Relaxed surfaces of CdLi2TiO4 (I-42m)

Miller indices refer to the conventional cell with roughly a = 4.8 Å, c = 8.1 Å. A slab's termination, or an adsorbate's site, needn't be the most stable one. Unless it was free, the lattice is the bulk crystal's, which may come from another functional.

A (001) slab (3 Cd, 6 Li, 12 O and 3 Ti atoms), relaxed in r2SCAN:
24
Lattice="4.8155 0 0 0 4.8155 0 0 0 27.0068" pbc="T T F"
Li 0 2.408 7.541
O 1.268 1.436 8.36
O 3.547 3.38 8.36
Ti 2.408 2.408 9.395
Cd 0 0 9.468
O 3.429 1.342 10.472
O 1.386 3.473 10.472
Li 0 2.408 11.448
Li 2.408 0 11.468
O 1.047 1.053 12.448
O 3.769 3.762 12.448
Ti 0 0 13.503
Cd 2.408 2.408 13.503
O 3.769 1.053 14.558
O 1.047 3.762 14.558
Li 2.408 0 15.539
Li 0 2.408 15.558
O 1.386 1.342 16.535
O 3.429 3.473 16.535
Cd 0 0 17.539
Ti 2.408 2.408 17.611
O 3.547 1.436 18.647
O 1.268 3.38 18.647
Li 0 2.408 19.466

A (112) slab (4 Cd, 8 Li, 16 O and 4 Ti atoms), relaxed in r2SCAN with the first 12 atoms held:
32
Lattice="5.3313 0 0 0 6.8101 0 0 0 25.0508" pbc="T T F"
Cd 0.982 0 11.787
Li 3.647 1.703 11.787
Ti 0.982 3.405 11.787
Li 3.647 5.108 11.787
O 4.553 3.405 12.257
O 1.793 1.919 12.461
O 1.793 4.891 12.461
O 4.276 0 12.59
Ti 4.138 0 14.407
Li 1.473 1.703 14.407
Cd 4.138 3.405 14.407
Li 1.473 5.108 14.407
O 3.316 0 7.496
Ti 3.182 0 9.144
Li 0.476 1.619 9.273
Li 0.476 5.191 9.273
Cd 3.292 3.405 9.463
O 1.368 0 9.653
O 4.031 1.526 9.889
O 1.133 3.405 9.941
O 4.031 5.284 9.889
O 2.373 0 14.834
O 4.94 1.469 15.136
O 4.94 5.341 15.136
O 2.095 3.405 15.158
Cd 2.222 0 17.039
Li 4.558 1.977 16.988
Ti 1.934 3.405 17.002
Li 4.558 4.833 16.988
O 0.229 3.405 17.394
O 2.788 1.888 17.572
O 2.788 4.922 17.572

A (101) slab (6 Cd, 12 Li, 24 O and 6 Ti atoms), relaxed in r2SCAN with the first 18 atoms held:
48
Lattice="4.8155 0 0 0 9.5133 0 0 0 27.159" pbc="T T F"
Cd 2.408 2.319 11.503
Cd 0 7.076 11.503
O 3.765 0.723 12.139
O 1.357 5.479 12.139
Li 0 4.088 12.541
Li 2.408 8.845 12.541
O 1.051 2.542 13.207
O 3.458 7.298 13.207
Ti 0 1.1 13.579
Ti 2.408 5.857 13.579
O 3.458 4.416 13.952
O 1.051 9.172 13.952
Li 2.408 2.869 14.618
Li 0 7.626 14.618
O 3.765 1.478 15.019
O 1.357 6.235 15.019
Cd 0 4.638 15.656
Cd 2.408 9.395 15.656
Cd 0.226 0.731 7.83
O 4.166 2.693 7.787
O 1.173 8.368 8.039
Li 0.144 6.667 8.461
Li 2.696 1.997 8.713
O 0.987 5.049 8.993
O 3.421 0.347 9.259
Ti 0.091 3.555 9.254
Ti 2.374 8.414 9.44
O 3.448 6.96 9.721
O 1.136 2.088 9.761
Li 2.435 5.319 10.262
Li 0.022 0.561 10.594
O 3.726 3.832 10.64
O 1.355 8.688 10.927
O 3.762 7.783 16.232
O 1.318 3.125 16.519
Li 2.43 6.397 16.565
Li 0.028 1.638 16.897
O 3.544 4.869 17.398
O 1.04 9.51 17.438
Ti 4.781 8.057 17.719
Ti 2.499 3.403 17.905
O 1.013 6.611 17.9
O 3.394 1.909 18.166
Li 0.288 4.96 18.446
Li 2.551 0.29 18.698
O 3.581 8.103 19.12
Cd 2.633 6.226 19.329
O 1.758 4.264 19.372

A (110) slab (4 Cd, 8 Li, 16 O and 4 Ti atoms), relaxed in r2SCAN:
32
Lattice="5.3313 0 0 -0.9818 5.2402 0 0 0 28.3202" pbc="T T F"
Li 4.747 2.726 7.405
O 1.122 3.16 7.568
O 3.833 3.153 8.939
Ti 2.032 2.722 8.992
O 2.111 0.941 9.239
Cd -0.464 4.906 9.3
O 1.203 3.445 10.505
Li 2.813 0.092 10.821
Li 4.764 2.513 10.752
O 4.647 0.619 10.978
Cd 2.087 2.672 12.384
O 4.18 3.387 12.436
O 1.801 0.486 12.494
Ti -0.934 5.207 12.498
O 4.531 0.655 13.959
Li -0.485 2.609 14.14
Li 1.689 5.229 14.181
O 1.375 3.275 14.361
Ti 2.223 2.587 15.822
O 3.976 3.106 15.827
Cd 5.244 0.052 15.936
O 2.005 0.767 15.884
O 1.49 3.239 17.342
Li -0.344 2.712 17.5
Li 1.607 5.133 17.569
O 4.359 0.825 17.816
Cd 2.693 2.286 19.021
O 4.285 3.561 19.081
Ti 5.189 0.102 19.328
O 1.659 0.533 19.381
O 4.278 0.54 20.753
Li 2.572 0.106 20.916
